Relaxed point defects in TiTaN2 (P63/mmc)

Each is one defect in a periodic cell, named by the atoms that it adds and removes. Nearby atoms may have rearranged, and its site needn't be the most stable one. Unless it was free, the lattice is the bulk crystal's, which may come from another functional.

One interstitial H atom (HN28Ta14Ti14, net moment 5.6 μB), relaxed in r2SCAN with the lattice free:
57
Lattice="5.9708 5.1709 0 1.4927 -7.7563 0 0 0 -10.4837" pbc="T T T"
N 1.492 -6.025 -9.253
N 5.966 -3.451 -9.253
N 1.499 -0.863 -9.253
N 2.986 -3.446 -9.241
N 4.474 -0.861 -9.242
N 2.988 1.729 -9.242
N 5.974 1.72 -9.242
Ta 1.499 -4.313 -7.881
Ta 4.48 -4.301 -7.881
Ta 2.979 -1.726 -7.881
Ta 5.921 -1.694 -7.881
H 0 0.001 -7.881
Ta 1.543 0.892 -7.881
Ta 4.479 0.863 -7.881
Ta 5.972 3.391 -7.881
N 1.492 -6.025 -6.51
N 5.966 -3.451 -6.51
N 2.986 -3.446 -6.522
N 1.499 -0.863 -6.51
N 4.474 -0.861 -6.521
N 2.988 1.729 -6.521
N 5.974 1.72 -6.521
Ti 2.984 -5.16 -5.247
Ti 1.503 -2.588 -5.247
Ti 4.47 -2.591 -5.247
Ti 0 0.001 -5.232
Ti 3.002 -0.009 -5.249
Ti 5.972 0.02 -5.249
Ti 4.462 2.577 -5.249
N 1.494 -4.308 -3.989
N 4.478 -4.308 -3.989
N 2.985 -1.723 -3.989
N 5.969 -1.72 -3.995
N 1.497 0.864 -3.995
N 4.479 0.863 -3.987
N 5.97 3.445 -3.995
Ta 1.494 -6.032 -2.64
Ta 2.986 -3.446 -2.64
Ta 5.971 -3.445 -2.64
Ta 1.492 -0.861 -2.64
Ta 4.477 -0.861 -2.64
Ta 2.986 1.726 -2.64
Ta 5.972 1.724 -2.64
N 1.494 -4.308 -1.29
N 4.478 -4.308 -1.29
N 2.985 -1.723 -1.29
N 5.969 -1.72 -1.284
N 1.497 0.864 -1.284
N 4.479 0.863 -1.292
N 5.97 3.445 -1.284
Ti 2.984 -5.16 -0.032
Ti 1.503 -2.588 -0.032
Ti 4.47 -2.591 -0.032
Ti 0 0.001 -0.048
Ti 3.002 -0.009 -0.03
Ti 5.972 0.02 -0.03
Ti 4.462 2.577 -0.03
